Relaxed surfaces of Y3CuTe5 (Pbam)

Miller indices refer to the conventional cell with roughly a = 14.5 Å, b = 19.0 Å, c = 4.3 Å. A slab's termination, or an adsorbate's site, needn't be the most stable one. Unless it was free, the lattice is the bulk crystal's, which may come from another functional.

A (010) slab (4 Cu, 20 Te and 12 Y atoms), relaxed in r2SCAN:
36
Lattice="4.4156 0 0 0 14.4451 0 0 0 34.2956" pbc="T T F"
Te 2.208 12.172 7.68
Y 0 13.828 8.842
Te 0 8.498 9.443
Te 2.208 1.383 9.685
Y 2.208 10.356 10.151
Te 0 12.405 11.496
Te 2.208 5.3 11.596
Cu 2.208 2.776 11.846
Y 0 7.341 12.258
Y 2.208 14.351 12.36
Te 2.208 9.281 13.032
Te 0 2.065 13.349
Y 2.208 4.338 14.475
Cu 2.208 10.675 15.074
Te 2.208 13.179 15.125
Te 0 6.229 15.295
Y 0 0.513 16.243
Te 2.208 2.49 16.914
Te 2.208 9.712 17.382
Y 0 7.736 18.053
Te 0 13.452 19
Cu 2.208 3.452 19.222
Te 2.208 5.956 19.17
Y 2.208 11.561 19.82
Te 0 9.287 20.947
Te 2.208 2.058 21.263
Y 2.208 7.128 21.936
Y 0 0.118 22.038
Cu 2.208 9.999 22.45
Te 2.208 12.523 22.699
Te 0 5.183 22.8
Y 2.208 3.134 24.144
Te 2.208 8.606 24.61
Te 0 1.275 24.852
Y 0 6.605 25.454
Te 2.208 4.949 26.616
